Relaxed surfaces of TaNi2Cu3O6 (C2/m)

Miller indices refer to the conventional cell with roughly a = 5.3 Å, b = 9.2 Å, c = 6.0 Å, beta = 107.1°. A slab's termination, or an adsorbate's site, needn't be the most stable one. Unless it was free, the lattice is the bulk crystal's, which may come from another functional.

A (001) slab (12 Cu, 8 Ni, 24 O and 4 Ta atoms), relaxed in r2SCAN+U with the first 18 atoms held:
48
Lattice="5.2693 0 0 0 9.1058 0 0 0 26.4734" pbc="T T F"
O 5.202 0 10.114
O 2.669 1.466 10.115
O 0.034 3.087 10.115
O 2.568 4.553 10.114
O 0.034 6.019 10.115
O 2.669 7.64 10.115
Cu 0 0 11.946
Cu 2.635 1.556 11.946
Cu 0 2.997 11.946
Cu 2.635 4.553 11.946
Cu 0 6.109 11.946
Cu 2.635 7.55 11.946
O 0.067 0 13.779
O 2.601 1.466 13.778
O 5.235 3.087 13.778
O 2.702 4.553 13.779
O 5.235 6.019 13.778
O 2.601 7.64 13.778
Cu 4.825 6.313 6.707
Cu 2.873 4.855 7.014
Cu 2.582 7.328 6.987
O 1.347 5.94 7.613
O 4.4 1.486 7.985
O 1.785 3.146 7.975
O 4.45 4.442 7.97
O 4.372 7.657 8.02
O 1.86 9.009 7.964
Ta 3.537 0.137 8.931
Ni 0.9 1.476 8.984
Ta 0.851 4.439 9.016
Ni 3.513 2.995 9.076
Ni 0.883 7.613 9.154
Ni 3.551 6.112 9.271
Ni 4.404 1.475 14.623
Ni 1.72 2.992 14.647
Ni 1.762 6.118 14.798
Ta 4.412 4.703 14.925
Ni 4.375 7.648 14.886
Ta 1.721 8.987 14.982
O 0.898 1.473 15.803
O 0.846 4.652 15.873
O 3.508 6.058 15.854
O 0.866 7.625 15.905
O 3.396 0.116 15.965
Cu 3.358 1.829 16.773
O 4.006 3.56 16.869
Cu 2.29 4.189 16.893
Cu 0.427 2.619 17.231

A (001) slab (12 Cu, 8 Ni, 24 O and 4 Ta atoms), relaxed in r2SCAN+U with the first 15 atoms held:
48
Lattice="5.2693 0 0 0 9.1058 0 0 0 26.4734" pbc="T T F"
Cu 4.825 6.313 6.725
Cu 2.873 4.855 7.032
Cu 2.582 7.328 7.005
O 1.347 5.94 7.631
O 4.4 1.486 8.003
O 1.785 3.146 7.993
O 4.45 4.442 7.988
O 4.372 7.657 8.038
O 1.86 9.009 7.982
Ta 3.537 0.137 8.948
Ni 0.9 1.476 9.002
Ta 0.851 4.439 9.034
Ni 3.513 2.995 9.094
Ni 0.883 7.613 9.172
Ni 3.551 6.112 9.288
O 5.205 0.009 10.113
O 2.628 1.466 10.112
O 0.027 3.077 10.15
O 2.54 4.603 10.133
O 0.09 6.014 10.13
O 2.677 7.643 10.142
Cu 2.562 1.549 11.927
Cu 0.016 9.077 11.922
Cu 5.14 3.092 11.991
Cu 2.665 4.56 12.001
Cu 0.027 6.112 11.973
Cu 2.69 7.645 11.962
O 2.554 1.522 13.731
O 0.082 9.1 13.732
O 5.099 3.199 13.836
O 5.222 6.079 13.823
O 2.641 7.744 13.789
O 2.74 4.553 13.872
Ni 4.37 1.493 14.564
Ni 1.657 3.044 14.625
Ni 1.775 6.184 14.81
Ni 4.381 7.706 14.899
Ta 4.412 4.778 15.017
Ta 1.707 9.055 14.975
O 0.845 1.533 15.757
O 3.389 0.207 15.948
O 0.87 4.716 15.913
O 3.488 6.152 15.902
O 0.874 7.693 15.913
Cu 3.379 1.899 16.771
O 4.027 3.626 16.92
Cu 2.302 4.233 16.93
Cu 0.458 2.656 17.238

A (001) slab with CO added as an adsorbate (1 C, 12 Cu, 8 Ni, 25 O and 4 Ta atoms), relaxed in r2SCAN+U with the first 15 atoms held:
50
Lattice="5.2693 0 0 0 9.1058 0 0 0 26.4734" pbc="T T F"
Cu 4.825 6.313 6.725
Cu 2.873 4.855 7.032
Cu 2.582 7.328 7.005
O 1.347 5.94 7.631
O 4.4 1.486 8.003
O 1.785 3.146 7.993
O 4.45 4.442 7.988
O 4.372 7.657 8.038
O 1.86 9.009 7.982
Ta 3.537 0.137 8.948
Ni 0.9 1.476 9.002
Ta 0.851 4.439 9.034
Ni 3.513 2.995 9.094
Ni 0.883 7.613 9.172
Ni 3.551 6.112 9.288
O 5.195 0.007 10.138
O 2.624 1.463 10.115
O 0.031 3.061 10.124
O 2.547 4.603 10.109
O 0.092 6.012 10.131
O 2.676 7.644 10.15
Cu 2.542 1.47 11.936
Cu 5.193 3.06 11.954
Cu 2.615 4.636 11.962
Cu 0.027 6.075 11.977
Cu 2.667 7.622 11.976
Cu 5.243 9.099 11.968
O 2.523 1.449 13.732
O 0.01 0.004 13.788
O 5.126 3.146 13.755
O 2.662 4.595 13.785
O 5.198 6.038 13.805
O 2.59 7.671 13.804
Ni 1.679 3.032 14.622
Ni 4.309 1.544 14.688
Ni 1.715 6.089 14.871
Ni 4.34 7.632 14.915
Ta 4.361 4.671 14.99
Ta 1.695 9.017 14.97
O 0.843 1.53 15.806
O 3.461 3.098 15.909
O 3.464 6.025 15.92
O 0.838 7.664 15.916
O 3.346 0.154 15.978
O 0.755 4.544 15.979
Cu 2.053 3.705 17.129
Cu 3.351 1.574 17.35
Cu 0.418 1.903 17.554
C 4.447 1.926 18.923
O 4.201 1.97 20.053

A (001) slab with CO added as an adsorbate (1 C, 12 Cu, 8 Ni, 25 O and 4 Ta atoms), relaxed in r2SCAN+U with the first 15 atoms held:
50
Lattice="5.2693 0 0 0 9.1058 0 0 0 26.4734" pbc="T T F"
Cu 4.825 6.313 6.725
Cu 2.873 4.855 7.032
Cu 2.582 7.328 7.005
O 1.347 5.94 7.631
O 4.4 1.486 8.003
O 1.785 3.146 7.993
O 4.45 4.442 7.988
O 4.372 7.657 8.038
O 1.86 9.009 7.982
Ta 3.537 0.137 8.948
Ni 0.9 1.476 9.002
Ta 0.851 4.439 9.034
Ni 3.513 2.995 9.094
Ni 0.883 7.613 9.172
Ni 3.551 6.112 9.288
O 5.206 0.009 10.115
O 2.628 1.464 10.12
O 0.031 3.071 10.14
O 2.546 4.598 10.124
O 0.093 6.015 10.125
O 2.678 7.644 10.148
Cu 2.553 1.517 11.941
Cu 0.013 9.065 11.925
Cu 5.156 3.065 11.975
Cu 2.683 4.565 11.979
Cu 0.045 6.117 11.965
Cu 2.673 7.643 11.973
O 0.077 9.071 13.743
O 2.544 1.484 13.758
O 5.104 3.143 13.809
O 2.776 4.541 13.835
O 5.247 6.072 13.806
O 2.621 7.721 13.81
Ni 4.372 1.465 14.55
Ni 1.661 3.041 14.609
Ni 1.795 6.132 14.823
Ni 4.378 7.655 14.901
Ta 4.426 4.752 14.99
Ta 1.681 9.024 14.988
O 0.825 1.538 15.818
O 0.942 4.579 15.821
O 3.52 6.107 15.915
O 0.871 7.655 15.932
O 3.378 0.097 15.964
O 3.81 3.537 16.602
Cu 3.373 1.766 16.75
Cu 0.356 2.623 17.325
Cu 2.13 4.104 17.368
C 0.876 3.694 18.746
O 0.666 4.089 19.809

A (001) slab with CO added as an adsorbate (1 C, 12 Cu, 8 Ni, 25 O and 4 Ta atoms), relaxed in r2SCAN+U with the first 15 atoms held:
50
Lattice="5.2693 0 0 0 9.1058 0 0 0 26.4734" pbc="T T F"
Cu 4.825 6.313 6.725
Cu 2.873 4.855 7.032
Cu 2.582 7.328 7.005
O 1.347 5.94 7.631
O 4.4 1.486 8.003
O 1.785 3.146 7.993
O 4.45 4.442 7.988
O 4.372 7.657 8.038
O 1.86 9.009 7.982
Ta 3.537 0.137 8.948
Ni 0.9 1.476 9.002
Ta 0.851 4.439 9.034
Ni 3.513 2.995 9.094
Ni 0.883 7.613 9.172
Ni 3.551 6.112 9.288
O 5.197 0.006 10.13
O 2.626 1.464 10.117
O 0.032 3.062 10.126
O 2.546 4.601 10.118
O 0.093 6.014 10.128
O 2.676 7.642 10.15
Cu 2.553 1.501 11.937
Cu 5.171 3.033 11.953
Cu 2.635 4.607 11.973
Cu 0.069 6.119 11.971
Cu 2.674 7.603 11.976
Cu 5.207 9.088 11.954
O 2.512 1.467 13.749
O 5.232 0.002 13.785
O 5.103 3.133 13.768
O 2.705 4.563 13.823
O 5.245 6.067 13.812
O 2.601 7.665 13.818
Ni 1.642 3.021 14.603
Ni 4.275 1.545 14.719
Ta 4.387 4.717 14.935
Ni 1.752 6.092 14.907
Ta 1.634 9.007 14.889
Ni 4.332 7.648 14.957
O 0.807 1.513 15.804
O 0.852 4.523 15.93
O 3.51 6.038 15.937
O 0.851 7.671 15.928
O 3.297 0.172 16
O 3.637 3.175 16.095
Cu 5.073 2.431 17.243
Cu 1.996 3.563 17.157
Cu 2.548 1.291 17.35
C 1.366 2.319 18.497
O 1.046 2.309 19.627

A (001) slab with CO added as an adsorbate (1 C, 12 Cu, 8 Ni, 25 O and 4 Ta atoms), relaxed in r2SCAN+U with the first 15 atoms held:
50
Lattice="5.2693 0 0 0 9.1058 0 0 0 26.4734" pbc="T T F"
Cu 0.427 2.619 6.725
O 4.006 3.56 7.086
Cu 2.29 4.189 7.062
Cu 3.358 1.829 7.182
O 3.396 0.116 7.991
O 0.846 4.652 8.082
O 3.508 6.058 8.102
O 0.866 7.625 8.051
O 0.898 1.473 8.153
Ta 4.412 4.703 9.031
Ta 1.721 8.987 8.974
Ni 4.375 7.648 9.069
Ni 1.762 6.118 9.158
Ni 4.404 1.475 9.332
Ni 1.72 2.992 9.309
O 2.601 1.464 10.208
O 5.158 3.12 10.156
O 2.74 4.49 10.153
O 5.228 6.033 10.171
O 2.64 7.677 10.165
O 0.089 9.076 10.205
Cu 2.68 1.514 12.02
Cu 5.149 3.064 12.012
Cu 2.645 4.447 12.025
Cu 0.093 5.992 12.002
Cu 2.68 7.608 11.983
Cu 5.262 9.064 12.015
O 2.72 1.404 13.846
O 0.163 5.914 13.824
O 2.687 7.593 13.807
O 5.187 9.053 13.829
O 5.264 3.069 13.862
O 2.552 4.506 13.893
Ni 3.629 6.034 14.604
Ni 0.888 1.469 14.791
Ni 0.898 7.528 14.764
Ni 3.519 2.948 14.945
Ta 3.492 9.073 14.992
Ta 0.872 4.393 15.082
O 1.743 2.96 15.949
O 4.34 7.498 15.855
O 1.8 9.044 15.943
O 4.441 1.284 16.065
O 4.46 4.41 16.062
O 1.37 5.951 16.323
Cu 3.002 5.244 16.806
Cu 0.384 0.38 17.299
Cu 0.292 7.163 17.383
C 0.478 8.32 18.797
O 0.581 8.512 19.933

A (001) slab with CO added as an adsorbate (1 C, 12 Cu, 8 Ni, 25 O and 4 Ta atoms), relaxed in r2SCAN+U with the first 15 atoms held:
50
Lattice="5.2693 0 0 0 9.1058 0 0 0 26.4734" pbc="T T F"
Cu 4.825 6.313 6.725
Cu 2.873 4.855 7.032
Cu 2.582 7.328 7.005
O 1.347 5.94 7.631
O 4.4 1.486 8.003
O 1.785 3.146 7.993
O 4.45 4.442 7.988
O 4.372 7.657 8.038
O 1.86 9.009 7.982
Ta 3.537 0.137 8.948
Ni 0.9 1.476 9.002
Ta 0.851 4.439 9.034
Ni 3.513 2.995 9.094
Ni 0.883 7.613 9.172
Ni 3.551 6.112 9.288
O 5.2 0.009 10.122
O 2.628 1.466 10.117
O 0.029 3.066 10.132
O 2.542 4.602 10.132
O 0.091 6.011 10.131
O 2.67 7.64 10.138
Cu 0.018 0.01 11.937
Cu 2.592 1.52 11.934
Cu 5.163 3.093 11.963
Cu 2.64 4.624 12
Cu 0.092 6.053 11.979
Cu 2.582 7.581 11.953
O 0.08 0.037 13.756
O 2.58 1.5 13.755
O 5.104 3.184 13.788
O 0 6.02 13.825
O 2.542 7.682 13.781
O 2.711 4.581 13.866
Ni 1.638 3.049 14.563
Ni 4.369 1.559 14.707
Ni 4.374 7.624 14.729
Ta 1.769 0.013 14.926
Ni 1.744 6.146 14.903
Ta 4.395 4.7 15.054
O 0.918 1.582 15.8
O 3.463 0.043 15.875
O 3.52 6.143 15.903
O 0.797 4.695 16.043
O 0.821 7.808 16.004
O 3.888 3.141 16.289
Cu 2.256 3.851 16.763
Cu 4.872 8.704 17.239
Cu 4.967 1.925 17.336
C 4.846 0.737 18.745
O 4.789 0.581 19.89

A (001) slab with CO added as an adsorbate (1 C, 12 Cu, 8 Ni, 25 O and 4 Ta atoms), relaxed in r2SCAN+U with the first 15 atoms held:
50
Lattice="5.2693 0 0 0 9.1058 0 0 0 26.4734" pbc="T T F"
Cu 0.427 2.619 6.725
O 4.006 3.56 7.086
Cu 2.29 4.189 7.062
Cu 3.358 1.829 7.182
O 3.396 0.116 7.991
O 0.846 4.652 8.082
O 3.508 6.058 8.102
O 0.866 7.625 8.051
O 0.898 1.473 8.153
Ta 4.412 4.703 9.031
Ta 1.721 8.987 8.974
Ni 4.375 7.648 9.069
Ni 1.762 6.118 9.158
Ni 4.404 1.475 9.332
Ni 1.72 2.992 9.309
O 5.157 3.118 10.142
O 2.734 4.484 10.116
O 2.601 1.462 10.222
O 5.228 6.045 10.154
O 2.644 7.685 10.175
O 0.101 9.084 10.241
Cu 2.601 1.48 12.048
Cu 5.231 3.006 11.981
Cu 2.678 4.448 11.958
Cu 5.209 6.071 11.977
Cu 2.809 7.699 12
Cu 5.26 9.095 12.08
O 0.095 3.082 13.811
O 2.557 4.545 13.777
O 0.041 6.007 13.788
O 2.814 7.716 13.833
O 2.641 1.435 13.894
O 5.209 9.096 13.941
Ni 0.999 7.552 14.578
Ni 3.541 3.034 14.787
Ni 3.536 6.076 14.752
Ni 0.901 1.549 14.962
Ta 0.876 4.514 14.955
Ta 3.515 0.115 15.117
O 1.706 6.102 15.803
O 4.447 4.548 15.916
O 4.406 1.547 15.96
O 1.837 3.241 16.049
O 1.86 0.104 16.126
O 4.048 7.644 16.322
Cu 0.422 8.324 16.826
Cu 3.049 4.266 17.26
Cu 2.841 6.589 17.398
C 2.419 5.267 18.684
O 1.95 5.248 19.741

A (001) slab (12 Cu, 8 Ni, 24 O and 4 Ta atoms), relaxed in r2SCAN+U with the first 15 atoms held:
48
Lattice="5.2693 0 0 0 9.1058 0 0 0 26.4734" pbc="T T F"
Cu 0.427 2.619 6.725
O 4.006 3.56 7.086
Cu 2.29 4.189 7.062
Cu 3.358 1.829 7.182
O 3.396 0.116 7.991
O 0.846 4.652 8.082
O 3.508 6.058 8.102
O 0.866 7.625 8.051
O 0.898 1.473 8.153
Ta 4.412 4.703 9.031
Ta 1.721 8.987 8.974
Ni 4.375 7.648 9.069
Ni 1.762 6.118 9.158
Ni 4.404 1.475 9.332
Ni 1.72 2.992 9.309
O 5.156 3.117 10.136
O 2.736 4.485 10.125
O 2.601 1.464 10.218
O 5.228 6.045 10.154
O 2.641 7.687 10.182
O 0.099 9.083 10.237
Cu 2.615 1.483 12.039
Cu 5.201 3.004 11.972
Cu 2.679 4.452 11.973
Cu 5.23 6.077 11.978
Cu 2.789 7.686 12.014
Cu 0.013 9.077 12.073
O 0.065 3.07 13.799
O 2.565 4.539 13.801
O 0.054 5.994 13.788
O 2.666 1.433 13.877
O 2.796 7.698 13.854
O 5.246 9.074 13.93
Ni 0.984 7.524 14.623
Ni 3.535 3.027 14.803
Ni 3.552 6.068 14.755
Ni 0.922 1.526 14.95
Ta 0.85 4.472 14.951
Ta 3.556 0.119 15.096
O 4.432 1.554 15.941
O 1.691 6.038 15.852
O 1.761 3.152 16.019
O 4.47 4.606 15.955
O 1.941 0.126 16.157
O 4.198 7.671 16.261
Cu 0.531 8.343 16.9
Cu 2.987 4.259 17.088
Cu 2.719 6.827 17.202

A (001) slab with H2O added as an adsorbate (12 Cu, 2 H, 8 Ni, 25 O and 4 Ta atoms), relaxed in r2SCAN+U with the first 15 atoms held:
51
Lattice="5.2693 0 0 0 9.1058 0 0 0 26.4734" pbc="T T F"
Cu 4.825 6.313 6.725
Cu 2.873 4.855 7.032
Cu 2.582 7.328 7.005
O 1.347 5.94 7.631
O 4.4 1.486 8.003
O 1.785 3.146 7.993
O 4.45 4.442 7.988
O 4.372 7.657 8.038
O 1.86 9.009 7.982
Ta 3.537 0.137 8.948
Ni 0.9 1.476 9.002
Ta 0.851 4.439 9.034
Ni 3.513 2.995 9.094
Ni 0.883 7.613 9.172
Ni 3.551 6.112 9.288
O 5.201 0.007 10.125
O 2.627 1.464 10.118
O 0.031 3.065 10.133
O 2.549 4.599 10.112
O 0.092 6.012 10.131
O 2.678 7.644 10.152
Cu 2.569 1.486 11.94
Cu 0.023 9.059 11.943
Cu 5.134 3.045 11.96
Cu 2.688 4.584 11.956
Cu 0.026 6.126 11.974
Cu 2.685 7.662 11.981
O 2.561 1.463 13.758
O 5.091 3.14 13.789
O 2.773 4.547 13.798
O 5.241 6.092 13.82
O 2.636 7.753 13.821
O 0.112 9.077 13.769
Ni 1.666 3.034 14.547
Ni 4.384 1.467 14.595
Ni 1.8 6.134 14.771
Ni 4.406 7.679 14.905
Ta 4.411 4.713 14.979
Ta 1.716 9.06 15.025
O 0.805 1.513 15.821
O 0.921 4.551 15.757
O 3.535 6.166 15.888
O 3.395 0.184 16.002
O 0.929 7.629 15.993
O 3.811 3.679 16.644
Cu 3.423 1.915 16.761
Cu 1.108 2.947 17.072
Cu 2.58 4.842 17.436
H 1.23 6.82 17.353
O 1.462 6.226 18.145
H 0.617 5.904 18.476

A (001) slab with H2O added as an adsorbate (12 Cu, 2 H, 8 Ni, 25 O and 4 Ta atoms), relaxed in r2SCAN+U with the first 15 atoms held:
51
Lattice="5.2693 0 0 0 9.1058 0 0 0 26.4734" pbc="T T F"
Cu 4.825 6.313 6.725
Cu 2.873 4.855 7.032
Cu 2.582 7.328 7.005
O 1.347 5.94 7.631
O 4.4 1.486 8.003
O 1.785 3.146 7.993
O 4.45 4.442 7.988
O 4.372 7.657 8.038
O 1.86 9.009 7.982
Ta 3.537 0.137 8.948
Ni 0.9 1.476 9.002
Ta 0.851 4.439 9.034
Ni 3.513 2.995 9.094
Ni 0.883 7.613 9.172
Ni 3.551 6.112 9.288
O 5.205 0.007 10.107
O 2.625 1.468 10.108
O 0.027 3.072 10.139
O 2.54 4.601 10.138
O 2.675 7.642 10.132
O 0.088 6.007 10.152
Cu 2.567 1.545 11.917
Cu 2.684 7.583 11.946
Cu 0.01 9.04 11.91
Cu 5.127 3.154 11.97
Cu 2.669 4.615 12.011
Cu 0.032 6.063 12.02
O 2.56 1.528 13.726
O 0.086 9.066 13.72
O 5.065 3.223 13.799
O 2.636 7.694 13.77
O 2.73 4.585 13.883
O 5.245 6.05 13.882
Ni 4.39 1.504 14.506
Ni 1.611 3.09 14.568
Ni 1.763 6.152 14.88
Ni 4.417 7.651 14.895
Ta 1.756 9.046 14.859
Ta 4.363 4.711 15.14
O 0.824 1.583 15.652
O 3.423 0.124 15.911
O 3.509 6.178 15.932
O 0.856 4.68 15.956
O 0.91 7.786 15.997
O 3.949 3.501 16.71
Cu 3.7 1.707 16.853
Cu 2.161 3.83 16.92
Cu 1.213 1.37 17.465
H 1.031 8.2 17.609
O 1.177 8.759 18.44
H 2.036 8.48 18.776

A (001) slab with H2O added as an adsorbate (12 Cu, 2 H, 8 Ni, 25 O and 4 Ta atoms), relaxed in r2SCAN+U with the first 15 atoms held:
51
Lattice="5.2693 0 0 0 9.1058 0 0 0 26.4734" pbc="T T F"
Cu 4.825 6.313 6.725
Cu 2.873 4.855 7.032
Cu 2.582 7.328 7.005
O 1.347 5.94 7.631
O 4.4 1.486 8.003
O 1.785 3.146 7.993
O 4.45 4.442 7.988
O 4.372 7.657 8.038
O 1.86 9.009 7.982
Ta 3.537 0.137 8.948
Ni 0.9 1.476 9.002
Ta 0.851 4.439 9.034
Ni 3.513 2.995 9.094
Ni 0.883 7.613 9.172
Ni 3.551 6.112 9.288
O 5.206 0.009 10.118
O 2.641 1.456 10.147
O 0.037 3.063 10.138
O 2.547 4.602 10.113
O 0.093 6.016 10.116
O 2.677 7.642 10.142
Cu 5.212 0.006 11.932
Cu 0.034 6.098 11.948
Cu 2.603 1.49 11.99
Cu 5.263 2.997 11.977
Cu 2.624 4.581 11.966
Cu 2.686 7.635 11.962
O 2.584 1.44 13.831
O 5.224 3.09 13.804
O 2.724 4.541 13.802
O 5.229 6.028 13.777
O 2.631 7.685 13.796
O 5.26 9.104 13.762
Ni 1.774 6.097 14.729
Ni 4.352 1.541 14.838
Ni 1.757 3.019 14.815
Ta 1.584 9.05 14.849
Ta 4.449 4.595 14.926
Ni 4.375 7.565 14.88
O 3.453 0 15.918
O 0.846 1.423 15.936
O 3.587 3.083 15.933
O 0.937 7.613 15.876
O 0.805 4.522 15.96
O 3.559 6.008 15.954
H 3.533 9.047 16.873
Cu 2.208 5.195 17.074
Cu 1.019 1.995 17.66
Cu 3.155 2.994 17.704
O 2.045 2.54 19.138
H 1.702 3.286 19.639

A (001) slab (12 Cu, 8 Ni, 24 O and 4 Ta atoms), relaxed in r2SCAN+U with the first 15 atoms held:
48
Lattice="5.2693 0 0 0 9.1058 0 0 0 26.4734" pbc="T T F"
Cu 4.825 6.313 6.725
Cu 2.873 4.855 7.032
Cu 2.582 7.328 7.005
O 1.347 5.94 7.631
O 4.4 1.486 8.003
O 1.785 3.146 7.993
O 4.45 4.442 7.988
O 4.372 7.657 8.038
O 1.86 9.009 7.982
Ta 3.537 0.137 8.948
Ni 0.9 1.476 9.002
Ta 0.851 4.439 9.034
Ni 3.513 2.995 9.094
Ni 0.883 7.613 9.172
Ni 3.551 6.112 9.288
O 5.194 0.005 10.148
O 2.629 1.455 10.13
O 0.035 3.058 10.126
O 2.551 4.607 10.095
O 0.096 6.017 10.114
O 2.674 7.644 10.156
Cu 2.586 4.618 11.936
Cu 0.059 6.131 11.946
Cu 2.52 1.442 11.962
Cu 5.267 3.006 11.959
Cu 2.646 7.641 11.989
Cu 0.035 9.087 11.983
O 2.558 1.421 13.762
O 5.198 3.106 13.766
O 2.685 4.572 13.754
O 5.205 6.04 13.766
O 2.613 7.668 13.809
O 0.075 9.1 13.792
Ni 1.743 2.99 14.689
Ni 4.362 1.472 14.77
Ni 1.743 6.129 14.765
Ta 4.38 4.639 14.859
Ni 4.374 7.64 14.892
Ta 1.748 9.071 15.103
O 3.548 3.034 15.806
O 3.433 0.038 15.922
O 0.855 1.503 15.934
O 0.772 4.524 15.93
O 0.892 7.593 15.891
O 3.469 5.914 15.977
Cu 2.207 4.944 17.177
Cu 0.807 2.892 17.252
Cu 3.262 2.785 17.598
